Relaxed surfaces of ScPtAl (Pnma)

Miller indices refer to the conventional cell with roughly a = 6.4 Å, b = 4.3 Å, c = 7.5 Å. A slab's termination, or an adsorbate's site, needn't be the most stable one. Unless it was free, the lattice is the bulk crystal's, which may come from another functional.

A (101) slab (12 Al, 12 Pt and 12 Sc atoms), relaxed in r2SCAN:
36
Lattice="4.3011 0 0 0 9.93 0 0 0 28.18" pbc="T T F"
Sc 3.226 9.478 7.637
Pt 1.075 7.485 7.664
Sc 1.075 4.781 7.862
Al 3.226 2.504 8.068
Pt 1.075 1.19 8.43
Al 3.226 6.777 8.689
Pt 3.226 4.451 9.658
Al 1.075 8.91 9.673
Al 1.075 3.06 10.21
Sc 3.226 0.96 10.607
Sc 1.075 6.102 10.856
Pt 3.226 8.168 10.87
Pt 1.075 1.733 12.387
Sc 3.226 3.79 12.395
Sc 1.075 8.95 12.69
Al 3.226 6.792 13.006
Pt 1.075 5.434 13.469
Al 3.226 1.093 13.661
Al 1.075 3.12 14.519
Pt 3.226 8.709 14.711
Al 1.075 7.351 15.174
Sc 3.226 5.192 15.49
Sc 1.075 0.423 15.785
Pt 3.226 2.48 15.793
Pt 1.075 5.975 17.31
Sc 3.226 8.041 17.324
Sc 1.075 3.253 17.573
Al 3.226 1.153 17.97
Al 3.226 5.233 18.507
Pt 1.075 9.692 18.522
Al 1.075 7.366 19.491
Pt 3.226 3.023 19.75
Al 1.075 1.709 20.112
Sc 3.226 9.362 20.318
Sc 1.075 4.665 20.543
Pt 3.226 6.657 20.516

A (210) slab (16 Al, 16 Pt and 16 Sc atoms), relaxed in r2SCAN:
48
Lattice="7.5348 0 0 0 10.7624 0 0 0 24.074" pbc="T T F"
Pt 2.806 2.326 7.713
Pt 0.961 7.707 7.713
Sc 1.404 4.781 7.77
Sc 2.364 10.162 7.77
Al 0.393 1.719 8.036
Al 3.374 7.1 8.036
Al 4.35 4.327 8.167
Al 6.953 9.709 8.167
Sc 5.112 1.332 8.706
Sc 6.19 6.714 8.706
Pt 6.71 3.809 8.853
Pt 4.592 9.19 8.853
Pt 0.876 0.184 10.054
Pt 2.891 5.565 10.054
Sc 2.409 2.731 10.231
Sc 1.358 8.112 10.231
Al 0.465 5.115 10.628
Al 3.302 10.496 10.628
Al 7.061 2.242 10.857
Al 4.241 7.624 10.857
Sc 5.151 4.63 11.246
Sc 6.151 10.011 11.246
Pt 4.627 1.786 11.455
Pt 6.676 7.167 11.455
Pt 0.859 3.596 12.619
Pt 2.908 8.977 12.619
Sc 1.384 0.751 12.828
Sc 2.383 6.132 12.828
Al 3.294 3.139 13.217
Al 0.473 8.52 13.217
Al 4.232 0.267 13.445
Al 7.07 5.648 13.445
Sc 6.176 2.651 13.843
Sc 5.126 8.032 13.843
Pt 4.643 5.197 14.02
Pt 6.659 10.579 14.02
Pt 2.943 1.572 15.221
Pt 0.825 6.954 15.221
Sc 1.345 4.049 15.368
Sc 2.422 9.43 15.368
Al 0.582 1.054 15.907
Al 3.185 6.435 15.907
Al 4.16 3.662 16.038
Al 7.142 9.044 16.038
Sc 5.171 0.6 16.304
Sc 6.131 5.982 16.304
Pt 6.574 3.055 16.361
Pt 4.728 8.436 16.361

A (100) slab (8 Al, 8 Pt and 8 Sc atoms), relaxed in r2SCAN:
24
Lattice="4.3011 0 0 0 7.5348 0 0 0 27.5014" pbc="T T F"
Sc 1.075 6.16 7.734
Al 1.075 3.289 8.383
Pt 3.226 4.743 8.736
Pt 1.075 0.893 9.105
Al 3.226 7.121 9.557
Sc 3.226 2.43 10.28
Sc 1.075 5.211 10.707
Al 1.075 0.5 11.562
Pt 3.226 6.694 12.069
Pt 1.075 2.958 12.161
Al 3.226 4.258 12.81
Sc 3.226 1.407 13.583
Sc 1.075 6.127 13.918
Al 1.075 3.277 14.691
Pt 3.226 4.577 15.34
Pt 1.075 0.84 15.433
Al 3.226 7.035 15.939
Sc 3.226 2.323 16.794
Sc 1.075 5.105 17.221
Al 1.075 0.414 17.944
Pt 3.226 6.641 18.396
Pt 1.075 2.792 18.765
Al 3.226 4.246 19.118
Sc 3.226 1.375 19.768

A (201) slab (16 Al, 16 Pt and 16 Sc atoms), relaxed in r2SCAN:
48
Lattice="4.3011 0 0 0 16.3989 0 0 0 25.962" pbc="T T F"
Al 3.226 3.561 7.417
Pt 1.075 2.316 7.578
Sc 1.075 5.743 7.926
Al 1.075 16.243 7.901
Sc 1.075 13.34 8.191
Pt 1.075 8.375 8.414
Pt 3.226 14.993 8.741
Sc 3.226 10.236 9.003
Sc 3.226 1.32 9.287
Al 3.226 7.396 9.254
Pt 3.226 4.917 9.576
Al 1.075 3.458 9.757
Pt 1.075 11.567 10.18
Al 3.226 12.982 10.304
Sc 1.075 15.18 10.709
Al 1.075 9.067 10.783
Sc 1.075 6.095 11.186
Pt 1.075 1.42 11.263
Pt 3.226 8.045 11.742
Sc 3.226 3.411 11.946
Sc 3.226 10.719 12.24
Al 3.226 0.434 12.263
Al 1.075 12.797 12.478
Pt 3.226 14.277 12.5
Pt 1.075 4.673 13.461
Al 3.226 6.153 13.484
Al 1.075 2.117 13.699
Sc 1.075 8.231 13.722
Sc 1.075 15.539 14.016
Pt 1.075 10.905 14.22
Pt 3.226 1.131 14.699
Sc 3.226 12.855 14.776
Al 3.226 9.882 15.179
Sc 3.226 3.77 15.252
Al 1.075 5.968 15.658
Pt 3.226 7.383 15.781
Al 3.226 15.492 16.205
Pt 1.075 14.033 16.386
Sc 1.075 1.231 16.675
Al 1.075 11.554 16.708
Sc 1.075 8.714 16.959
Pt 1.075 3.957 17.221
Pt 3.226 10.574 17.548
Sc 3.226 5.61 17.771
Sc 3.226 13.207 18.036
Al 3.226 2.707 18.061
Pt 3.226 0.235 18.384
Al 1.075 15.389 18.545
